Relaxed structures from a DFT study of Ti at the Σ7 (321)[-111] symmetric tilt grain boundary in fcc Cu

They can include metastable forms and reference structures, such as a clean host or a free molecule. Learned potentials proposed many of the starting structures, and made any amorphous part.

A periodic cell (Cu199Ti), relaxed in r2SCAN with the first 32 atoms held:
200
Lattice="8.2576 -3.8621 0 8.2576 7.7243 0 0 0 24.3917" pbc="T T T"
Cu 5.228 -0.902 0.662
Cu 3.164 2.96 0.662
Cu 9.357 2.96 0.662
Cu 7.293 6.822 0.662
Cu 3.298 0.558 1.048
Cu 9.491 0.558 1.048
Cu 7.427 4.42 1.048
Cu 13.62 4.42 1.048
Cu 9.492 -2.159 1.667
Cu 7.427 1.703 1.667
Cu 13.621 1.704 1.667
Cu 11.556 5.566 1.667
Cu 7.43 -0.774 1.836
Cu 5.365 3.088 1.836
Cu 11.559 3.088 1.836
Cu 9.494 6.95 1.836
Cu 4.968 -0.919 22.712
Cu 11.162 -0.919 22.712
Cu 9.097 2.943 22.712
Cu 15.29 2.943 22.712
Cu 6.919 -2.384 23.582
Cu 4.854 1.478 23.582
Cu 11.048 1.478 23.582
Cu 8.983 5.34 23.582
Cu 0.879 0.191 23.867
Cu 7.073 0.191 23.867
Cu 5.008 4.053 23.867
Cu 11.202 4.053 23.867
Cu 2.865 -1.233 23.986
Cu 9.059 -1.233 23.986
Cu 6.994 2.629 23.986
Cu 13.188 2.629 23.986
Cu 7.427 -3.176 2.495
Cu 5.361 0.687 2.494
Cu 11.556 0.686 2.496
Cu 9.491 4.551 2.494
Cu 5.38 -1.773 3.003
Cu 3.315 2.087 3.006
Cu 9.507 2.088 3.001
Cu 7.444 5.949 3.005
Cu 3.279 -0.404 3.413
Cu 9.473 -0.407 3.411
Cu 7.406 3.455 3.411
Cu 13.599 3.456 3.411
Cu 7.418 0.927 3.945
Cu 5.353 4.788 3.947
Cu 11.547 4.792 3.946
Cu 1.226 0.928 3.95
Cu 7.429 -1.521 4.374
Cu 5.361 2.339 4.377
Cu 11.554 2.341 4.374
Cu 9.491 6.204 4.378
Cu 5.344 -0.128 4.885
Cu 11.536 -0.132 4.887
Cu 9.47 3.734 4.877
Cu 15.665 3.73 4.883
Cu 3.284 1.245 5.371
Cu 9.477 1.243 5.356
Cu 7.41 5.103 5.364
Cu 13.606 5.109 5.359
Cu 3.277 -1.235 5.812
Cu 9.473 -1.24 5.812
Cu 7.404 2.621 5.808
Cu 13.599 2.62 5.806
Cu 1.215 0.129 6.32
Cu 7.408 0.131 6.309
Cu 5.343 3.986 6.315
Cu 11.534 3.994 6.306
Cu 7.399 -2.337 6.786
Cu 5.333 1.525 6.803
Cu 11.526 1.525 6.795
Cu 9.458 5.388 6.797
Cu 9.462 2.922 7.236
Cu 5.335 -0.937 7.257
Cu 3.272 2.924 7.267
Cu 7.402 6.777 7.253
Cu 9.466 0.415 7.741
Cu 13.588 4.277 7.73
Cu 3.274 0.42 7.76
Cu 7.398 4.272 7.752
Cu 9.455 -2.065 8.19
Cu 7.383 1.787 8.187
Cu 13.584 1.788 8.177
Cu 11.511 5.659 8.177
Cu 7.396 -0.695 8.698
Cu 5.333 3.163 8.723
Cu 11.527 3.17 8.701
Cu 9.469 7.04 8.727
Cu 7.366 -3.145 9.204
Cu 9.429 4.595 9.232
Cu 5.307 0.73 9.264
Cu 11.5 0.741 9.251
Cu 9.462 2.141 9.547
Cu 5.318 -1.748 9.577
Cu 3.271 2.129 9.597
Cu 7.41 5.987 9.585
Cu 3.254 -0.46 10.141
Cu 9.451 -0.444 10.145
Cu 7.389 3.387 10.14
Cu 13.583 3.402 10.099
Cu 7.397 0.946 10.534
Cu 1.154 0.994 10.541
Cu 5.328 4.823 10.511
Cu 11.488 4.816 10.507
Cu 7.385 -1.492 11.212
Cu 5.429 2.418 11.395
Cu 11.69 2.454 11.428
Cu 9.559 6.283 11.362
Cu 5.26 -0.16 11.693
Cu 11.497 -0.13 11.664
Cu 9.542 1.365 11.74
Cu 15.569 3.709 11.658
Cu 9.415 3.752 11.663
Cu 3.259 1.281 11.791
Cu 7.415 5.142 11.779
Cu 13.553 5.112 11.777
Cu 0.989 0.675 12.88
Cu 7.127 0.909 12.869
Cu 11.302 4.726 12.872
Cu 5.123 4.758 12.867
Ti 9.127 -0.689 12.99
Cu 3 -0.598 13.222
Cu 7.087 3.312 13.224
Cu 13.287 3.306 13.266
Cu 5.023 -1.747 13.896
Cu 2.962 2.092 13.911
Cu 9.122 2.117 13.87
Cu 7.085 6.012 13.885
Cu 7.079 -3.099 14.058
Cu 5.01 0.715 14.106
Cu 11.187 0.719 14.051
Cu 9.128 4.602 14.073
Cu 7.076 -0.697 14.718
Cu 11.196 3.134 14.7
Cu 5.014 3.154 14.69
Cu 9.146 6.984 14.772
Cu 9.113 -2.123 15.201
Cu 7.046 1.768 15.212
Cu 13.248 1.758 15.215
Cu 11.181 5.603 15.214
Cu 2.95 0.366 15.641
Cu 9.142 0.369 15.599
Cu 13.271 4.241 15.636
Cu 7.08 4.252 15.62
Cu 4.991 -0.95 16.175
Cu 11.19 -0.946 16.158
Cu 9.129 2.911 16.152
Cu 15.322 2.917 16.174
Cu 7.051 -2.351 16.587
Cu 4.987 1.511 16.586
Cu 11.18 1.502 16.58
Cu 9.117 5.354 16.608
Cu 0.872 0.117 17.123
Cu 7.066 0.129 17.101
Cu 5.002 3.983 17.09
Cu 11.193 3.974 17.096
Cu 2.919 -1.258 17.585
Cu 9.118 -1.253 17.571
Cu 7.058 2.615 17.575
Cu 13.247 2.606 17.579
Cu 2.929 1.237 18.024
Cu 9.124 1.235 18.017
Cu 7.054 5.095 18.026
Cu 13.249 5.094 18.023
Cu 4.986 -0.127 18.522
Cu 11.18 -0.128 18.517
Cu 9.115 3.729 18.524
Cu 15.305 3.737 18.526
Cu 7.054 -1.518 19.006
Cu 4.991 2.344 19.004
Cu 11.183 2.338 19.004
Cu 9.114 6.199 19.021
Cu 9.111 -2.912 19.476
Cu 13.241 0.945 19.471
Cu 7.049 0.951 19.468
Cu 11.176 4.807 19.47
Cu 2.914 -0.404 19.96
Cu 9.107 -0.403 19.953
Cu 7.042 3.457 19.961
Cu 13.234 3.456 19.959
Cu 4.983 -1.777 20.388
Cu 2.919 2.087 20.388
Cu 9.111 2.085 20.39
Cu 7.045 5.949 20.391
Cu 7.033 -3.143 20.916
Cu 4.97 0.717 20.911
Cu 11.163 0.716 20.912
Cu 9.098 4.577 20.918
Cu 7.057 -0.708 21.45
Cu 4.992 3.151 21.454
Cu 11.185 3.152 21.451
Cu 9.122 7.016 21.455
Cu 9.085 -2.099 21.799
Cu 7.021 1.76 21.799
Cu 13.212 1.759 21.799
Cu 11.149 5.622 21.798
Cu 2.907 0.499 22.331
Cu 9.1 0.497 22.328
Cu 7.034 4.36 22.332
Cu 13.227 4.36 22.331

A periodic cell (Cu199Ti), relaxed in r2SCAN with the first 32 atoms held:
200
Lattice="8.2576 -3.8621 0 8.2576 7.7243 0 0 0 24.3917" pbc="T T T"
Cu 5.228 -0.902 0.662
Cu 3.164 2.96 0.662
Cu 9.357 2.96 0.662
Cu 7.293 6.822 0.662
Cu 3.298 0.558 1.048
Cu 9.491 0.558 1.048
Cu 7.427 4.42 1.048
Cu 13.62 4.42 1.048
Cu 9.492 -2.159 1.667
Cu 7.427 1.703 1.667
Cu 13.621 1.704 1.667
Cu 11.556 5.566 1.667
Cu 7.43 -0.774 1.836
Cu 5.365 3.088 1.836
Cu 11.559 3.088 1.836
Cu 9.494 6.95 1.836
Cu 4.968 -0.919 22.712
Cu 11.162 -0.919 22.712
Cu 9.097 2.943 22.712
Cu 15.29 2.943 22.712
Cu 6.919 -2.384 23.582
Cu 4.854 1.478 23.582
Cu 11.048 1.478 23.582
Cu 8.983 5.34 23.582
Cu 0.879 0.191 23.867
Cu 7.073 0.191 23.867
Cu 5.008 4.053 23.867
Cu 11.202 4.053 23.867
Cu 2.865 -1.233 23.986
Cu 9.059 -1.233 23.986
Cu 6.994 2.629 23.986
Cu 13.188 2.629 23.986
Cu 7.431 -3.18 2.497
Cu 5.366 0.682 2.497
Cu 11.559 0.682 2.496
Cu 9.495 4.544 2.497
Cu 5.385 -1.781 3.005
Cu 3.321 2.081 3.007
Cu 9.513 2.08 3.006
Cu 7.449 5.941 3.007
Cu 3.287 -0.413 3.414
Cu 9.48 -0.415 3.413
Cu 7.415 3.447 3.414
Cu 13.609 3.448 3.413
Cu 1.237 0.917 3.947
Cu 7.429 0.916 3.946
Cu 5.364 4.777 3.945
Cu 11.558 4.78 3.947
Cu 7.439 -1.533 4.375
Cu 5.373 2.328 4.377
Cu 11.566 2.328 4.375
Cu 9.503 6.191 4.374
Cu 5.358 -0.144 4.887
Cu 11.55 -0.145 4.886
Cu 9.484 3.716 4.886
Cu 15.68 3.717 4.886
Cu 3.301 1.229 5.37
Cu 9.492 1.226 5.364
Cu 7.427 5.088 5.367
Cu 13.622 5.09 5.364
Cu 3.296 -1.256 5.811
Cu 9.49 -1.258 5.81
Cu 7.423 2.602 5.81
Cu 13.616 2.603 5.807
Cu 1.236 0.108 6.313
Cu 7.428 0.108 6.312
Cu 5.361 3.968 6.311
Cu 11.554 3.969 6.31
Cu 7.422 -2.358 6.794
Cu 5.357 1.501 6.801
Cu 11.547 1.501 6.795
Cu 9.484 5.365 6.793
Cu 5.361 -0.964 7.261
Cu 3.295 2.896 7.264
Cu 9.486 2.893 7.258
Cu 7.424 6.758 7.257
Cu 9.49 0.388 7.75
Cu 7.423 4.247 7.749
Cu 13.618 4.253 7.742
Cu 3.299 0.391 7.757
Cu 9.485 -2.096 8.182
Cu 7.418 1.762 8.184
Cu 13.609 1.765 8.175
Cu 11.548 5.629 8.178
Cu 7.427 -0.725 8.709
Cu 5.36 3.133 8.708
Cu 11.553 3.136 8.707
Cu 9.492 7 8.713
Cu 7.403 -3.166 9.228
Cu 11.528 0.701 9.239
Cu 9.461 4.563 9.224
Cu 5.341 0.7 9.252
Cu 5.369 -1.77 9.593
Cu 3.307 2.09 9.603
Cu 9.498 2.091 9.595
Cu 7.432 5.953 9.589
Cu 3.292 -0.493 10.132
Cu 9.48 -0.495 10.134
Cu 7.412 3.355 10.127
Cu 13.607 3.369 10.112
Cu 1.22 0.93 10.513
Cu 7.418 0.916 10.526
Cu 5.352 4.784 10.501
Cu 11.533 4.789 10.505
Cu 7.488 -1.506 11.307
Cu 5.463 2.376 11.385
Cu 11.668 2.394 11.385
Cu 9.591 6.256 11.375
Cu 11.52 -0.192 11.643
Cu 9.438 3.687 11.623
Cu 15.61 3.665 11.649
Cu 5.313 -0.191 11.681
Cu 3.32 1.234 11.806
Cu 9.534 1.246 11.793
Cu 7.462 5.094 11.781
Cu 13.619 5.091 11.786
Cu 0.951 0.837 12.849
Cu 13.364 0.924 12.834
Cu 11.261 4.745 12.848
Cu 7.175 0.916 12.873
Cu 9.065 -0.636 13.108
Cu 2.886 -0.573 13.242
Cu 6.991 3.324 13.241
Cu 13.2 3.311 13.252
Cu 9.078 2.263 13.805
Cu 4.916 -1.725 13.86
Cu 11.148 0.838 13.933
Cu 2.86 2.193 13.869
Cu 7.014 6.038 13.851
Cu 7.001 -3.09 14.013
Cu 4.932 0.785 14.016
Cu 9.075 4.676 14.011
Cu 6.969 -0.702 14.661
Cu 4.92 3.206 14.684
Cu 11.143 3.187 14.716
Cu 9.077 7.025 14.709
Cu 9.042 -2.116 15.175
Cu 6.96 1.807 15.193
Cu 13.195 1.785 15.2
Cu 11.118 5.643 15.212
Ti 9.104 0.419 15.531
Cu 2.9 0.419 15.605
Cu 7.035 4.289 15.602
Cu 13.226 4.28 15.621
Cu 4.944 -0.915 16.143
Cu 9.088 2.98 16.139
Cu 15.278 2.95 16.143
Cu 11.182 -0.938 16.165
Cu 7.012 -2.321 16.571
Cu 4.959 1.523 16.578
Cu 11.172 1.546 16.592
Cu 9.076 5.417 16.593
Cu 7.019 0.136 17.091
Cu 0.834 0.156 17.092
Cu 4.979 4.008 17.084
Cu 11.163 4.013 17.101
Cu 2.893 -1.225 17.571
Cu 9.094 -1.237 17.576
Cu 7.031 2.632 17.559
Cu 13.237 2.646 17.575
Cu 2.902 1.247 18.019
Cu 9.093 1.268 18.027
Cu 7.03 5.119 18.011
Cu 13.225 5.125 18.014
Cu 4.948 -0.11 18.523
Cu 11.152 -0.105 18.511
Cu 9.091 3.757 18.517
Cu 15.29 3.76 18.517
Cu 7.032 -1.501 19.002
Cu 4.968 2.36 18.995
Cu 11.166 2.364 19.006
Cu 9.097 6.224 19.003
Cu 9.096 -2.907 19.478
Cu 7.026 0.965 19.465
Cu 13.224 0.965 19.459
Cu 11.158 4.829 19.469
Cu 7.025 3.47 19.95
Cu 2.89 -0.391 19.963
Cu 9.087 -0.392 19.955
Cu 13.221 3.473 19.953
Cu 4.971 -1.763 20.384
Cu 2.905 2.1 20.384
Cu 9.099 2.102 20.397
Cu 7.035 5.959 20.384
Cu 7.023 -3.134 20.912
Cu 4.958 0.727 20.911
Cu 11.152 0.725 20.91
Cu 9.087 4.589 20.912
Cu 4.985 3.162 21.445
Cu 11.179 3.16 21.45
Cu 7.049 -0.7 21.451
Cu 9.113 7.018 21.46
Cu 9.078 -2.094 21.798
Cu 7.013 1.768 21.794
Cu 13.209 1.766 21.794
Cu 11.146 5.63 21.797
Cu 2.903 0.502 22.333
Cu 9.094 0.499 22.328
Cu 7.03 4.361 22.329
Cu 13.225 4.362 22.328

A periodic cell (Cu199Ti), relaxed in r2SCAN with the first 32 atoms held:
200
Lattice="8.2576 -3.8621 0 8.2576 7.7243 0 0 0 24.3917" pbc="T T T"
Cu 5.228 -0.902 0.662
Cu 3.164 2.96 0.662
Cu 9.357 2.96 0.662
Cu 7.293 6.822 0.662
Cu 3.298 0.558 1.048
Cu 9.491 0.558 1.048
Cu 7.427 4.42 1.048
Cu 13.62 4.42 1.048
Cu 9.492 -2.159 1.667
Cu 7.427 1.703 1.667
Cu 13.621 1.704 1.667
Cu 11.556 5.566 1.667
Cu 7.43 -0.774 1.836
Cu 5.365 3.088 1.836
Cu 11.559 3.088 1.836
Cu 9.494 6.95 1.836
Cu 4.968 -0.919 22.712
Cu 11.162 -0.919 22.712
Cu 9.097 2.943 22.712
Cu 15.29 2.943 22.712
Cu 6.919 -2.384 23.582
Cu 4.854 1.478 23.582
Cu 11.048 1.478 23.582
Cu 8.983 5.34 23.582
Cu 0.879 0.191 23.867
Cu 7.073 0.191 23.867
Cu 5.008 4.053 23.867
Cu 11.202 4.053 23.867
Cu 2.865 -1.233 23.986
Cu 9.059 -1.233 23.986
Cu 6.994 2.629 23.986
Cu 13.188 2.629 23.986
Cu 7.43 -3.18 2.495
Cu 5.366 0.685 2.495
Cu 11.561 0.684 2.497
Cu 9.496 4.547 2.486
Cu 5.385 -1.779 3.002
Cu 3.321 2.085 3.006
Cu 9.517 2.084 3.002
Cu 7.45 5.944 3.004
Cu 3.286 -0.41 3.409
Cu 9.481 -0.411 3.411
Cu 7.416 3.45 3.411
Cu 13.608 3.449 3.413
Cu 1.236 0.92 3.946
Cu 7.431 0.92 3.942
Cu 5.366 4.782 3.948
Cu 11.56 4.783 3.943
Cu 7.439 -1.53 4.37
Cu 5.376 2.335 4.377
Cu 11.569 2.332 4.377
Cu 9.504 6.191 4.37
Cu 5.358 -0.139 4.879
Cu 11.554 -0.137 4.889
Cu 9.487 3.728 4.868
Cu 15.677 3.717 4.882
Cu 3.303 1.235 5.361
Cu 9.496 1.234 5.358
Cu 7.43 5.093 5.367
Cu 13.624 5.094 5.359
Cu 3.299 -1.251 5.803
Cu 9.492 -1.253 5.806
Cu 7.426 2.61 5.808
Cu 13.62 2.606 5.813
Cu 1.233 0.102 6.296
Cu 7.429 0.114 6.299
Cu 5.367 3.977 6.318
Cu 11.562 3.978 6.306
Cu 7.423 -2.359 6.784
Cu 5.356 1.511 6.794
Cu 11.555 1.509 6.807
Cu 9.487 5.371 6.794
Cu 5.362 -0.958 7.249
Cu 9.495 2.915 7.22
Cu 3.304 2.911 7.265
Cu 7.429 6.761 7.263
Cu 3.29 0.399 7.732
Cu 9.496 0.398 7.73
Cu 13.625 4.262 7.739
Cu 7.432 4.251 7.761
Cu 9.49 -2.107 8.156
Cu 7.41 1.77 8.173
Cu 13.618 1.764 8.187
Cu 11.553 5.638 8.173
Cu 7.427 -0.729 8.677
Cu 5.368 3.144 8.723
Cu 11.565 3.15 8.707
Cu 9.497 7.009 8.711
Cu 7.419 -3.145 9.235
Cu 5.314 0.699 9.214
Cu 9.478 4.581 9.23
Cu 11.524 0.725 9.288
Cu 9.478 2.122 9.533
Cu 5.381 -1.757 9.591
Cu 3.309 2.098 9.595
Cu 7.452 5.957 9.6
Cu 3.288 -0.484 10.109
Cu 9.481 -0.501 10.082
Cu 13.655 3.389 10.087
Cu 7.437 3.344 10.175
Cu 1.216 0.948 10.51
Cu 7.382 0.88 10.489
Cu 5.384 4.787 10.523
Cu 11.567 4.811 10.507
Cu 7.561 -1.447 11.443
Cu 5.477 2.337 11.358
Cu 11.76 2.442 11.392
Cu 9.613 6.309 11.4
Cu 9.503 3.763 11.628
Cu 5.282 -0.208 11.669
Cu 11.565 -0.204 11.676
Cu 15.644 3.682 11.666
Cu 3.311 1.227 11.79
Ti 9.538 1.282 11.812
Cu 7.481 5.116 11.802
Cu 13.669 5.083 11.782
Cu 7.138 0.842 12.869
Cu 0.98 0.884 12.865
Cu 5.112 4.777 12.869
Cu 11.325 4.763 12.862
Cu 7.033 3.262 13.178
Cu 2.916 -0.567 13.257
Cu 9.088 -0.593 13.315
Cu 13.25 3.32 13.28
Cu 4.985 -1.711 13.864
Cu 2.907 2.144 13.876
Cu 7.04 6.021 13.876
Cu 7.046 -3.089 14.044
Cu 11.155 0.76 14.042
Cu 9.048 2.173 13.958
Cu 9.102 4.633 14.009
Cu 4.947 0.756 14.059
Cu 7.026 -0.695 14.736
Cu 4.972 3.173 14.69
Cu 11.154 3.165 14.697
Cu 9.104 7.026 14.703
Cu 9.078 -2.115 15.244
Cu 6.986 1.771 15.217
Cu 13.212 1.774 15.218
Cu 11.145 5.628 15.209
Cu 2.909 0.402 15.63
Cu 9.107 0.403 15.649
Cu 7.055 4.258 15.595
Cu 13.239 4.27 15.626
Cu 4.964 -0.925 16.154
Cu 11.163 -0.927 16.157
Cu 9.099 2.949 16.208
Cu 15.292 2.938 16.154
Cu 7.02 -2.34 16.598
Cu 4.948 1.525 16.585
Cu 11.153 1.527 16.585
Cu 9.087 5.386 16.577
Cu 0.841 0.124 17.108
Cu 7.032 0.14 17.106
Cu 4.973 3.999 17.084
Cu 11.17 4.002 17.096
Cu 2.901 -1.235 17.572
Cu 9.093 -1.235 17.583
Cu 7.026 2.628 17.572
Cu 13.224 2.628 17.573
Cu 2.901 1.249 18.022
Cu 9.096 1.25 18.03
Cu 7.032 5.11 18.011
Cu 13.226 5.115 18.021
Cu 4.96 -0.113 18.521
Cu 11.157 -0.112 18.518
Cu 15.283 3.746 18.523
Cu 9.094 3.758 18.541
Cu 7.033 -1.506 19.011
Cu 4.97 2.356 19.001
Cu 11.165 2.357 19.005
Cu 9.099 6.214 19.008
Cu 9.092 -2.903 19.47
Cu 7.027 0.96 19.473
Cu 13.223 0.959 19.463
Cu 11.161 4.825 19.47
Cu 2.897 -0.394 19.959
Cu 9.091 -0.394 19.963
Cu 7.027 3.468 19.957
Cu 13.219 3.468 19.957
Cu 4.97 -1.767 20.389
Cu 2.906 2.095 20.385
Cu 9.098 2.094 20.39
Cu 7.034 5.955 20.386
Cu 7.022 -3.138 20.916
Cu 4.958 0.726 20.915
Cu 11.153 0.725 20.914
Cu 9.088 4.59 20.925
Cu 4.985 3.159 21.449
Cu 11.179 3.16 21.45
Cu 9.114 7.023 21.45
Cu 7.05 -0.704 21.454
Cu 9.079 -2.097 21.799
Cu 7.013 1.766 21.8
Cu 13.208 1.767 21.796
Cu 11.143 5.629 21.799
Cu 2.901 0.501 22.332
Cu 9.094 0.502 22.334
Cu 7.029 4.361 22.33
Cu 13.223 4.362 22.332

A slab (Cu199Ti), relaxed in r2SCAN with the first 32 atoms held:
200
Lattice="8.2576 -3.8621 0 8.2576 7.7243 0 0 0 36.37" pbc="T T F"
Cu 4.974 -0.899 16.291
Cu 11.168 -0.899 16.291
Cu 9.103 2.963 16.291
Cu 15.297 2.963 16.291
Cu 6.921 -2.365 17.173
Cu 4.856 1.497 17.173
Cu 11.05 1.497 17.173
Cu 8.985 5.359 17.173
Cu 0.884 0.216 17.443
Cu 7.078 0.216 17.443
Cu 5.014 4.078 17.443
Cu 11.207 4.078 17.443
Cu 2.869 -1.207 17.562
Cu 9.063 -1.207 17.562
Cu 6.998 2.655 17.562
Cu 13.192 2.655 17.562
Cu 5.237 -0.889 18.631
Cu 11.431 -0.889 18.631
Cu 9.366 2.973 18.631
Cu 15.559 2.973 18.631
Cu 3.312 0.571 19.028
Cu 9.506 0.571 19.028
Cu 7.441 4.433 19.028
Cu 13.635 4.433 19.028
Cu 9.502 -2.153 19.629
Cu 7.438 1.709 19.629
Cu 13.631 1.709 19.629
Cu 11.566 5.571 19.629
Cu 7.442 -0.772 19.793
Cu 5.377 3.09 19.793
Cu 11.571 3.09 19.793
Cu 9.506 6.952 19.793
Cu 9.112 -2.841 6.509
Cu 7.049 1.022 6.508
Cu 13.241 1.022 6.508
Cu 11.177 4.883 6.507
Cu 2.887 -0.374 6.901
Cu 9.08 -0.373 6.901
Cu 7.016 3.489 6.901
Cu 13.209 3.489 6.901
Cu 4.951 -1.745 7.31
Cu 2.887 2.117 7.31
Cu 9.08 2.117 7.31
Cu 7.016 5.979 7.31
Cu 7.004 -3.139 7.754
Cu 4.94 0.724 7.755
Cu 11.133 0.724 7.755
Cu 9.069 4.586 7.754
Cu 6.991 -0.69 8.221
Cu 4.927 3.172 8.221
Cu 11.12 3.172 8.221
Cu 9.056 7.034 8.222
Cu 9.062 -2.031 8.763
Cu 6.997 1.831 8.762
Cu 13.191 1.831 8.762
Cu 11.126 5.692 8.762
Cu 2.887 0.46 9.226
Cu 9.08 0.46 9.226
Cu 7.016 4.322 9.226
Cu 13.209 4.322 9.226
Cu 4.957 -0.919 9.695
Cu 11.15 -0.919 9.695
Cu 9.085 2.943 9.696
Cu 15.279 2.943 9.695
Cu 7.018 -2.303 10.172
Cu 4.953 1.56 10.172
Cu 11.146 1.56 10.172
Cu 9.082 5.421 10.172
Cu 0.829 0.166 10.643
Cu 7.022 0.166 10.641
Cu 4.957 4.028 10.642
Cu 11.151 4.028 10.642
Cu 2.896 -1.209 11.129
Cu 9.09 -1.209 11.13
Cu 7.025 2.653 11.13
Cu 13.218 2.653 11.13
Cu 2.897 1.278 11.598
Cu 9.09 1.278 11.598
Cu 7.026 5.14 11.598
Cu 13.219 5.14 11.598
Cu 4.96 -0.094 12.08
Cu 11.153 -0.094 12.081
Cu 9.089 3.768 12.081
Cu 15.282 3.768 12.08
Cu 7.032 -1.478 12.572
Cu 4.968 2.384 12.573
Cu 11.161 2.384 12.574
Cu 9.097 6.247 12.574
Cu 9.091 -2.877 13.034
Cu 7.027 0.985 13.033
Cu 13.22 0.985 13.034
Cu 11.156 4.848 13.032
Cu 2.897 -0.372 13.523
Cu 9.09 -0.373 13.523
Cu 7.026 3.49 13.523
Cu 13.219 3.489 13.523
Cu 4.971 -1.743 13.963
Cu 2.906 2.119 13.963
Cu 9.099 2.119 13.963
Cu 7.036 5.981 13.963
Cu 7.027 -3.118 14.48
Cu 4.962 0.744 14.481
Cu 11.155 0.745 14.482
Cu 9.092 4.607 14.481
Cu 7.052 -0.683 15.02
Cu 4.988 3.178 15.021
Cu 11.181 3.18 15.02
Cu 9.117 7.041 15.022
Cu 9.081 -2.076 15.37
Cu 7.017 1.785 15.37
Cu 13.211 1.785 15.37
Cu 11.148 5.648 15.369
Cu 2.907 0.519 15.898
Cu 9.1 0.518 15.897
Cu 7.037 4.38 15.896
Cu 13.23 4.38 15.896
Cu 7.441 -3.174 20.475
Cu 5.382 0.687 20.477
Cu 11.573 0.688 20.478
Cu 9.508 4.553 20.466
Cu 5.399 -1.774 20.982
Cu 3.335 2.089 20.978
Cu 9.526 2.089 20.98
Cu 7.461 5.951 20.981
Cu 3.301 -0.412 21.389
Cu 9.493 -0.413 21.388
Cu 13.62 3.448 21.388
Cu 7.426 3.45 21.39
Cu 1.246 0.915 21.905
Cu 7.444 0.925 21.915
Cu 5.378 4.788 21.919
Cu 11.572 4.787 21.914
Cu 7.453 -1.52 22.347
Cu 5.388 2.339 22.35
Cu 9.517 6.2 22.349
Cu 11.58 2.34 22.351
Cu 5.371 -0.141 22.87
Cu 11.566 -0.14 22.868
Cu 9.5 3.728 22.85
Cu 15.692 3.722 22.868
Cu 3.306 1.231 23.33
Cu 9.506 1.231 23.333
Cu 7.442 5.093 23.341
Cu 13.638 5.095 23.334
Cu 9.507 -1.262 23.779
Cu 3.309 -1.25 23.791
Cu 7.434 2.612 23.795
Cu 13.631 2.612 23.794
Cu 1.245 0.123 24.288
Cu 7.436 0.124 24.29
Cu 5.375 3.984 24.294
Cu 11.571 3.99 24.286
Cu 7.447 -2.341 24.759
Cu 5.359 1.507 24.756
Cu 11.563 1.516 24.769
Cu 9.504 5.378 24.763
Cu 3.31 2.878 25.243
Cu 9.502 2.896 25.229
Cu 7.437 6.747 25.249
Cu 5.372 -0.976 25.253
Cu 3.301 0.394 25.726
Cu 9.502 0.379 25.711
Cu 7.441 4.248 25.741
Cu 13.644 4.27 25.713
Cu 9.488 -2.072 26.196
Cu 7.422 1.773 26.191
Cu 13.631 1.785 26.188
Cu 11.553 5.652 26.192
Cu 7.43 -0.682 26.695
Cu 5.383 3.153 26.677
Cu 11.591 3.188 26.674
Cu 9.488 7.052 26.674
Cu 7.416 -3.165 27.144
Cu 11.59 0.675 27.133
Cu 5.349 0.685 27.156
Cu 9.483 4.583 27.16
Cu 5.325 -1.807 27.62
Cu 3.265 2.057 27.609
Cu 7.398 5.925 27.613
Ti 9.51 2.051 27.701
Cu 3.247 -0.461 28.149
Cu 13.587 3.402 28.141
Cu 9.438 -0.5 28.189
Cu 7.37 3.409 28.184
Cu 1.191 0.923 28.626
Cu 5.323 4.825 28.612
Cu 11.508 4.806 28.621
Cu 7.371 0.939 28.671
Cu 7.385 -1.527 29.081
Cu 5.33 2.345 29.077
Cu 9.463 6.211 29.078
Cu 11.571 2.38 29.182
Cu 5.296 -0.164 29.494
Cu 11.521 -0.122 29.455
Cu 15.649 3.717 29.481
Cu 9.461 3.737 29.589
Cu 3.287 1.261 29.865
Cu 7.41 5.139 29.875
Cu 13.609 5.095 29.875
Cu 9.485 1.248 29.985
